Relaxed structures: C2/c Cu6Sn5(100) on P-3m1 Ta2C(01-11)

1 cell of Cu6Sn5(100) on 4 of Ta2C(01-11), with [010] along [10-1-1]; the film is strained by +2.7% and −4.5% in the plane and +1.1% along its normal. The learned potential PET-MAD placed the film on the substrate, for up to three pairs of terminations. DFT then relaxed up to 6 Å on each side of the interface, with the rest of the substrate held and the rest of the film rigid, and the same atoms of each slab alone.

The interface (20 C, 36 Cu, 30 Sn and 40 Ta atoms), relaxed in r2SCAN+rVV10:
126
Lattice="4.6539 5.6192 0 -7.7565 5.6192 0 0 0 40.32" pbc="T T F"
Ta 0.002 1.061 6.906
C -6.204 5.227 6.864
C -3.102 5.227 6.864
C 0.001 5.227 6.864
C 3.104 5.227 6.864
Ta -4.652 6.681 6.906
Ta -1.549 6.681 6.906
Ta 1.554 6.68 6.906
Ta -4.654 3.74 7.165
Ta -1.552 3.74 7.165
Ta 1.551 3.74 7.165
Ta -3.103 9.359 7.165
Ta -6.205 5.383 9.167
Ta -3.103 5.383 9.167
Ta 0 5.383 9.167
Ta 3.103 5.383 9.167
C -4.654 3.861 9.285
C -1.551 3.861 9.285
C 1.551 3.861 9.285
C -3.103 9.48 9.285
Ta -3.104 2.329 9.463
Ta -0.002 2.329 9.463
Ta -4.655 7.948 9.463
Ta -1.553 7.948 9.463
Ta -4.654 4.098 11.468
Ta -1.551 4.098 11.468
Ta 1.551 4.098 11.468
Ta -3.103 9.717 11.468
C -3.103 2.57 11.656
C 0 2.57 11.656
C -4.654 8.189 11.656
C -1.551 8.189 11.656
Ta -6.205 6.661 11.844
Ta -3.103 6.661 11.844
Ta 0 6.661 11.844
Ta 3.103 6.661 11.844
Ta -0.014 2.81 13.847
Ta -4.663 8.42 13.828
Ta -1.561 8.437 13.833
Ta -3.116 2.818 13.85
C -1.554 1.268 14.02
C -6.193 6.891 14.032
C -3.093 6.88 14.011
C 0 6.878 14.005
Ta 1.565 5.341 14.148
Ta -3.078 10.982 14.146
Ta -1.535 5.323 14.165
Ta -4.628 5.351 14.185
Ta 0.005 7.026 16.118
Ta -3.053 7.065 16.143
Ta -1.567 1.416 16.178
Ta -6.238 7.066 16.201
Ta 3.175 4.101 16.431
C 1.549 5.531 16.361
C -4.614 5.589 16.37
C -1.535 5.564 16.372
C -3.094 11.201 16.37
Ta -1.536 9.738 16.52
Ta 0.011 4.043 16.572
Ta -3.068 4.131 16.66
Cu -4.521 6.291 18.262
Cu 1.26 5.737 18.364
Cu -3.1 8.519 18.425
Cu -0.199 1.797 18.578
Cu -2.508 2.393 18.592
Sn -0.444 8.19 18.656
Sn 2.01 3.039 18.75
Sn -0.961 4.384 19.335
Sn -6.681 5.189 19.453
Cu -3.59 4.519 19.566
Sn 2.853 6.091 20.441
Cu 0.044 6.505 20.543
Sn -2.758 6.839 20.523
Cu -3.983 9.226 20.642
Cu -0.946 2.744 21.474
Cu -4.924 5.447 21.503
Sn 1.702 2.244 21.734
Sn -3.631 3.086 21.759
Sn -2.184 9.522 22.536
Sn 0.251 4.848 22.555
Cu 2.88 4.477 22.742
Cu -1.028 7.189 22.708
Sn -3.299 5.886 23.636
Sn -0.896 1.208 23.654
Cu -1.879 3.599 23.728
Cu -5.966 6.109 23.755
Cu 1.787 5.207 24.846
Cu -0.923 5.725 24.826
Sn 0.759 7.745 24.801
Cu -2.091 8.016 24.846
Sn -4.947 8.288 24.892
Cu -3.262 10.306 24.867
Cu -2.872 4.301 25.94
Cu 0.795 1.194 25.965
Sn -0.182 3.588 26.043
Sn -5.54 4.528 26.062
Cu 0.702 6.03 26.949
Cu -3.206 8.784 26.973
Sn 3.316 5.506 27.168
Sn -1.968 6.497 27.203
Sn -2.715 2.566 27.994
Sn -5.188 7.194 27.958
Cu -0.101 2.041 28.211
Cu -3.951 4.905 28.187
Sn 0.746 4.508 29.136
Cu -0.178 6.931 29.13
Sn -1.61 9.227 29.087
Cu -4.285 9.354 29.183
Cu 1.471 2.33 30.3
Cu -1.172 2.853 30.302
Cu -3.862 3.454 30.253
Sn -2.163 5.49 30.328
Cu -5.007 5.708 30.316
Sn -0.211 0.283 30.401
Cu 2.379 4.48 31.287
Cu -1.169 7.714 31.268
Sn 1.45 6.982 31.618
Sn -4.005 7.835 31.725
Cu -2.201 3.773 32.358
Cu -6.25 6.348 32.375
Sn 0.247 2.977 32.735
Sn -4.684 4.305 32.776
Cu 1.402 5.195 33.436
Sn -1.138 6.023 33.45
Cu -2.142 8.532 33.358
Sn 4.059 5.032 33.468

The strained slab of C2/c Cu6Sn5(100) alone (36 Cu and 30 Sn atoms), relaxed in r2SCAN+rVV10:
66
Lattice="4.6539 5.6192 0 -7.7565 5.6192 0 0 0 28.8" pbc="T T F"
Sn 2.312 3.594 6.792
Sn -0.403 7.949 6.76
Cu 1.081 5.792 7.127
Cu -2.943 8.379 7.139
Sn -0.999 4.364 7.767
Sn -6.607 5.055 7.79
Cu -2.742 2.446 8.01
Cu -3.893 4.633 8.038
Cu 0.254 1.969 8.08
Cu -4.956 7.039 8.069
Sn 2.901 5.924 9.052
Cu 0.047 6.579 9.185
Sn -2.582 6.743 9.157
Cu -3.979 9.127 9.242
Cu -1.038 2.745 10.075
Cu -4.953 5.496 10.131
Sn 1.643 2.256 10.361
Sn -3.727 3.169 10.378
Sn 0.215 4.871 11.11
Sn -2.217 9.547 11.088
Cu -1.056 7.214 11.346
Cu 2.847 4.453 11.358
Sn -0.929 1.208 12.25
Sn -3.333 5.886 12.232
Cu -1.913 3.599 12.324
Cu -6 6.108 12.351
Cu 1.753 5.206 13.442
Cu -0.956 5.725 13.422
Sn 0.726 7.744 13.397
Cu -2.125 8.015 13.442
Sn -4.981 8.288 13.488
Cu -3.296 10.306 13.463
Cu -2.906 4.3 14.536
Cu 0.761 1.193 14.561
Sn -0.216 3.588 14.639
Sn -5.574 4.527 14.658
Cu 0.668 6.029 15.545
Cu -3.24 8.783 15.569
Sn 3.282 5.505 15.764
Sn -2.002 6.497 15.799
Sn -2.749 2.565 16.59
Sn -5.222 7.193 16.554
Cu -0.135 2.041 16.807
Cu -3.985 4.905 16.783
Sn 0.713 4.508 17.732
Cu -0.212 6.93 17.726
Sn -1.644 9.227 17.683
Cu -4.319 9.354 17.779
Cu -3.896 3.453 18.849
Cu 1.437 2.329 18.896
Cu -1.205 2.853 18.898
Sn -2.197 5.489 18.924
Cu -5.04 5.707 18.912
Sn -0.245 0.282 18.997
Cu 2.345 4.479 19.883
Cu -1.203 7.713 19.864
Sn 1.416 6.981 20.214
Sn -4.038 7.835 20.321
Cu -2.235 3.773 20.954
Cu -6.283 6.347 20.971
Sn 0.214 2.976 21.331
Sn -4.718 4.305 21.372
Cu 1.368 5.195 22.032
Sn -1.172 6.023 22.046
Cu -2.176 8.532 21.954
Sn 4.025 5.031 22.064

The interface (20 C, 36 Cu, 30 Sn and 40 Ta atoms), relaxed in r2SCAN+rVV10:
126
Lattice="4.6539 5.6192 0 -7.7565 5.6192 0 0 0 40.32" pbc="T T F"
C -6.204 5.227 6.73
C -3.102 5.227 6.73
C 0.001 5.227 6.73
C 3.104 5.227 6.73
Ta 0.002 1.061 6.772
Ta -4.652 6.681 6.772
Ta -1.549 6.681 6.772
Ta 1.554 6.68 6.772
Ta -4.654 3.74 7.032
Ta -1.552 3.74 7.032
Ta 1.551 3.74 7.032
Ta -3.103 9.359 7.032
Ta -6.205 5.383 9.033
Ta -3.103 5.383 9.033
Ta 0 5.383 9.033
Ta 3.103 5.383 9.033
C -4.654 3.861 9.151
C -1.551 3.861 9.151
C 1.551 3.861 9.151
C -3.103 9.48 9.151
Ta -3.104 2.329 9.329
Ta -0.002 2.329 9.329
Ta -4.655 7.948 9.329
Ta -1.553 7.948 9.329
Ta -4.654 4.098 11.335
Ta -1.551 4.098 11.335
Ta 1.551 4.098 11.335
Ta -3.103 9.717 11.335
C -3.103 2.57 11.522
C 0 2.57 11.522
C -4.654 8.189 11.522
C -1.551 8.189 11.522
Ta -6.205 6.661 11.71
Ta -3.103 6.661 11.71
Ta 0 6.661 11.71
Ta 3.103 6.661 11.71
Ta -3.123 2.811 13.695
Ta -0.014 2.82 13.713
Ta -4.658 8.426 13.713
Ta -1.564 8.42 13.706
C -1.553 1.26 13.865
C -6.203 6.888 13.89
C -3.088 6.89 13.906
C 0.006 6.883 13.894
Ta -1.522 5.346 14.042
Ta 1.558 5.332 14.026
Ta -4.624 5.363 14.011
Ta -3.093 10.965 14.012
Ta -1.563 1.414 15.976
Ta -6.207 7.038 16.036
Ta 0.001 7.045 16.047
Ta -3.116 7.03 16.104
C -4.643 5.559 16.207
C 1.567 5.584 16.227
C -3.091 11.165 16.223
Ta -3.048 4.111 16.339
C -1.49 5.578 16.259
Ta -1.475 9.715 16.303
Ta 3.111 4.047 16.39
Ta 0.063 4.117 16.521
Cu 4.324 5.739 18.191
Cu 0.195 8.666 18.251
Cu -4.924 7.53 18.378
Sn -1.66 2.624 18.509
Sn -2.532 8.577 18.582
Sn 1.989 4.293 19.015
Sn -3.224 5.383 19.069
Cu -0.527 4.832 19.304
Sn -6.545 6.297 20.125
Sn 0.37 7.143 20.3
Cu -5.268 3.934 20.418
Cu 3.169 6.39 20.389
Cu -5.453 8.377 21.336
Cu -1.67 5.556 21.371
Cu -4.304 6.045 21.448
Sn -0.565 3.021 21.495
Cu 1.175 5.016 21.452
Sn -2.672 8.116 21.504
Cu -6.232 4.664 22.548
Sn -3.521 3.899 22.632
Cu 2.07 7.112 22.567
Sn 3.507 4.839 22.654
Cu 1.183 3.489 23.544
Cu -2.666 6.354 23.52
Sn -0.052 5.83 23.739
Sn -5.335 6.822 23.774
Sn -0.8 1.899 24.53
Sn -1.429 8.509 24.565
Cu 1.185 7.985 24.783
Cu -2.665 10.849 24.758
Sn 2.771 3.869 25.674
Sn -2.582 4.81 25.693
Cu 0.104 4.091 25.794
Cu -3.566 7.201 25.767
Sn -5.581 5.728 26.84
Cu -1.846 2.67 26.906
Cu 3.979 5.998 26.885
Sn 1.123 6.271 26.931
Cu 0.1 8.808 26.885
Cu -2.609 9.327 26.865
Cu -0.892 4.796 28.004
Cu -4.559 7.902 27.979
Sn 0.53 2.51 28.101
Sn -1.868 7.19 28.081
Cu 2.91 6.788 28.99
Cu -0.986 9.585 28.98
Sn -3.01 3.514 29.212
Sn -3.671 10.089 29.258
Sn 0.923 5.229 29.95
Sn -4.429 6.134 29.983
Cu 2.133 2.893 30.186
Cu -1.766 5.658 30.252
Cu -6.563 4.904 31.126
Sn -0.22 1.657 31.203
Cu 1.834 7.428 31.172
Sn -1.032 8.121 31.298
Cu 1.063 3.784 32.281
Cu -0.053 5.979 32.319
Cu -3.057 6.465 32.262
Cu -5.588 6.986 32.266
Sn -3.982 9.015 32.404
Sn -1.807 4.074 32.523
Cu -7.573 5.639 33.237
Cu 0.804 8.217 33.221
Sn -5.02 4.84 33.569
Sn 2.27 5.998 33.589

The strained slab of C2/c Cu6Sn5(100) alone (36 Cu and 30 Sn atoms), relaxed in r2SCAN+rVV10:
66
Lattice="4.6539 5.6192 0 -7.7565 5.6192 0 0 0 28.8" pbc="T T F"
Sn -1.693 2.381 6.708
Sn -2.176 9.079 6.745
Cu -4.202 3.204 6.777
Cu 4.027 5.568 6.866
Sn 1.926 4.168 7.412
Sn -3.075 5.435 7.425
Cu -0.601 4.626 7.851
Cu -4.272 7.704 7.872
Sn -6.55 6.215 8.537
Sn 0.364 7.037 8.574
Cu -5.159 3.93 8.941
Cu 3.015 6.343 8.955
Sn -2.55 8.121 9.835
Cu 2.195 2.732 9.885
Sn -0.625 2.937 9.888
Cu -1.635 5.558 9.9
Cu -4.266 6.095 9.932
Cu 1.08 4.989 9.975
Cu -6.25 4.673 11.04
Sn -3.528 3.91 11.069
Sn 3.489 4.819 11.096
Cu 2.043 7.109 11.093
Cu 1.16 3.51 12.024
Cu -2.688 6.376 12
Sn -0.074 5.852 12.219
Sn -5.358 6.844 12.253
Sn -0.822 1.921 13.009
Sn -1.452 8.531 13.045
Cu -2.688 10.871 13.238
Cu 1.163 8.007 13.262
Sn 2.749 3.891 14.154
Sn -2.605 4.832 14.172
Cu -3.588 7.223 14.247
Cu 0.082 4.114 14.274
Sn -5.604 5.75 15.32
Cu -2.632 9.349 15.345
Cu -1.869 2.692 15.386
Cu 3.956 6.02 15.364
Sn 1.1 6.293 15.41
Cu 0.078 8.83 15.364
Cu -0.914 4.818 16.484
Cu -4.581 7.924 16.458
Sn 0.508 2.532 16.581
Sn -1.891 7.212 16.561
Cu 2.887 6.81 17.47
Cu -1.009 9.607 17.46
Sn -3.033 3.536 17.692
Sn -3.694 10.111 17.737
Sn 0.9 5.251 18.43
Sn -4.452 6.156 18.463
Cu 2.111 2.915 18.666
Cu -1.788 5.68 18.732
Cu -6.585 4.926 19.606
Sn -0.243 1.679 19.683
Cu 1.812 7.45 19.651
Sn -1.055 8.143 19.777
Cu -3.079 6.487 20.742
Cu -5.611 7.008 20.746
Cu 1.041 3.806 20.761
Cu -0.075 6.001 20.799
Sn -4.004 9.037 20.884
Sn -1.829 4.096 21.003
Cu -7.595 5.661 21.716
Cu 0.782 8.239 21.701
Sn -5.042 4.862 22.048
Sn 2.247 6.02 22.069

The interface (20 C, 36 Cu, 30 Sn and 40 Ta atoms), relaxed in r2SCAN+rVV10:
126
Lattice="4.6539 5.6192 0 -7.7565 5.6192 0 0 0 40.32" pbc="T T F"
C -6.204 5.227 6.719
C -3.102 5.227 6.719
C 0.001 5.227 6.719
C 3.104 5.227 6.719
Ta 0.002 1.061 6.761
Ta -4.652 6.681 6.761
Ta -1.549 6.681 6.761
Ta 1.554 6.68 6.761
Ta -4.654 3.74 7.02
Ta -1.552 3.74 7.02
Ta 1.551 3.74 7.02
Ta -3.103 9.359 7.02
Ta -6.205 5.383 9.022
Ta -3.103 5.383 9.022
Ta 0 5.383 9.022
Ta 3.103 5.383 9.022
C -4.654 3.861 9.14
C -1.551 3.861 9.14
C 1.551 3.861 9.14
C -3.103 9.48 9.14
Ta -3.104 2.329 9.318
Ta -0.002 2.329 9.318
Ta -4.655 7.948 9.318
Ta -1.553 7.948 9.318
Ta -4.654 4.098 11.323
Ta -1.551 4.098 11.323
Ta 1.551 4.098 11.323
Ta -3.103 9.717 11.323
C -3.103 2.57 11.511
C 0 2.57 11.511
C -4.654 8.189 11.511
C -1.551 8.189 11.511
Ta -6.205 6.661 11.699
Ta -3.103 6.661 11.699
Ta 0 6.661 11.699
Ta 3.103 6.661 11.699
Ta -3.113 2.81 13.703
Ta -0.013 2.801 13.693
Ta -4.676 8.431 13.691
Ta -1.569 8.436 13.698
C -3.11 6.875 13.843
C -1.542 1.27 13.888
C -6.204 6.884 13.888
C -0.003 6.884 13.871
Ta -4.655 5.33 14.019
Ta -1.547 5.342 14.001
Ta 1.575 5.358 13.998
Ta -3.08 10.962 14.034
Ta -3.117 7.016 15.95
Ta -0.019 7.032 16.011
Ta -6.208 7.052 16.042
Ta -1.577 1.418 16.065
C -1.552 5.537 16.244
C -7.706 5.586 16.248
C -4.653 5.578 16.226
C 1.553 5.567 16.197
Ta 0.07 4.095 16.295
Ta -3.111 4.054 16.399
Ta 3.144 4.121 16.362
Ta -1.504 9.738 16.495
Cu -1.896 5.81 18.235
Cu 1.711 3.042 18.322
Cu 1.158 7.673 18.291
Sn -3.206 8.194 18.406
Sn -0.97 2.839 18.539
Sn -4.369 4.435 19.09
Sn 2.661 5.481 19.083
Cu -2.299 10.382 19.325
Sn -0.178 6.387 20.166
Cu -1.973 4.414 20.392
Cu -3.177 6.587 20.437
Sn -6 6.911 20.385
Cu 0.726 3.823 20.467
Cu -4.405 8.987 20.546
Cu -3.965 2.931 21.398
Cu 4.345 5.503 21.462
Sn -1.957 8.773 21.621
Sn -1.304 2.281 21.68
Cu -0.353 4.73 22.477
Cu -4.307 7.38 22.535
Sn -3.053 5.092 22.738
Sn 2.258 4.16 22.773
Sn -6.269 5.843 23.482
Sn 0.858 6.834 23.517
Cu 3.472 6.31 23.734
Cu -0.378 9.174 23.71
Sn -0.295 3.135 24.645
Sn -2.698 7.813 24.626
Cu -1.278 5.526 24.719
Cu -5.365 8.035 24.746
Sn -3.294 4.052 25.792
Cu 2.387 7.133 25.837
Cu -0.322 7.652 25.817
Cu -1.491 9.942 25.837
Cu 0.441 0.995 25.858
Sn 3.41 4.595 25.883
Cu -2.272 6.227 26.931
Cu 1.395 3.12 26.956
Sn 0.419 5.515 27.033
Sn -4.94 6.454 27.053
Cu 1.302 7.956 27.94
Cu -2.606 10.71 27.964
Sn -0.737 1.813 28.158
Sn -1.367 8.424 28.193
Sn -4.555 9.137 28.924
Sn -2.113 4.472 28.969
Cu -3.292 6.848 29.132
Cu 0.512 3.912 29.188
Sn -5.669 5.593 30.078
Sn 1.298 6.427 30.117
Cu -4.286 3.209 30.167
Cu 4.108 5.741 30.218
Cu 2.135 4.271 31.188
Cu -0.639 4.762 31.2
Cu -3.283 5.321 31.185
Cu -4.362 7.679 31.213
Sn -1.631 7.415 31.459
Sn 0.364 2.297 31.664
Cu -5.265 4.117 32.3
Cu 2.913 6.386 32.306
Sn -2.784 3.094 32.632
Sn -3.191 9.927 32.662
Cu 2.356 2.97 33.286
Cu -1.756 5.469 33.258
Sn 0.827 5.132 33.524
Sn -4.229 6.284 33.62

The strained slab of C2/c Cu6Sn5(100) alone (36 Cu and 30 Sn atoms), relaxed in r2SCAN+rVV10:
66
Lattice="4.6539 5.6192 0 -7.7565 5.6192 0 0 0 28.8" pbc="T T F"
Sn -3.552 7.963 6.609
Sn -0.744 3.649 6.703
Cu 1.781 3.188 6.984
Cu -2.303 5.745 6.997
Sn -4.497 4.376 7.513
Sn 2.786 5.537 7.57
Cu -2.831 2.274 7.966
Cu -2.439 10.146 7.967
Sn -0.318 6.375 8.625
Sn -6.137 6.885 8.768
Cu -3.392 6.589 9.039
Cu 0.694 3.896 9.059
Cu -2.093 4.398 9.065
Cu -4.42 8.962 9.064
Cu 0.581 8.549 10.023
Sn -1.239 2.244 10.137
Cu 4.3 5.443 10.092
Sn -2.061 8.668 10.172
Cu -0.459 4.744 11.061
Cu -4.43 7.413 11.117
Sn 2.167 4.184 11.284
Sn -3.165 5.128 11.32
Sn -6.354 5.857 12.046
Sn 0.773 6.848 12.082
Cu 3.387 6.324 12.299
Cu -0.463 9.188 12.275
Sn -0.38 3.149 13.209
Sn -2.783 7.826 13.191
Cu -1.363 5.54 13.284
Cu -5.45 8.049 13.311
Cu 0.356 1.008 14.423
Sn -3.379 4.066 14.357
Sn 3.325 4.609 14.447
Cu 2.302 7.147 14.401
Cu -0.407 7.666 14.382
Cu -1.576 9.956 14.401
Cu 1.31 3.134 15.521
Cu -2.357 6.241 15.495
Sn 0.334 5.529 15.598
Sn -5.024 6.468 15.617
Cu 1.218 7.97 16.505
Cu -2.69 10.724 16.529
Sn -0.822 1.827 16.723
Sn -1.452 8.438 16.758
Sn -2.198 4.486 17.534
Sn -4.64 9.15 17.488
Cu -3.377 6.862 17.697
Cu 0.428 3.926 17.752
Sn -5.754 5.606 18.643
Cu -4.371 3.222 18.731
Sn 1.213 6.441 18.682
Cu 4.023 5.754 18.783
Cu -3.368 5.335 19.75
Cu 2.05 4.285 19.752
Cu -0.724 4.776 19.764
Cu -4.447 7.693 19.778
Sn -1.716 7.429 20.024
Sn 0.279 2.311 20.229
Cu -5.35 4.131 20.865
Cu 2.829 6.4 20.871
Sn -2.869 3.108 21.196
Sn -3.276 9.941 21.227
Cu -1.841 5.483 21.823
Cu 2.271 2.984 21.851
Sn 0.742 5.146 22.089
Sn -4.314 6.298 22.185
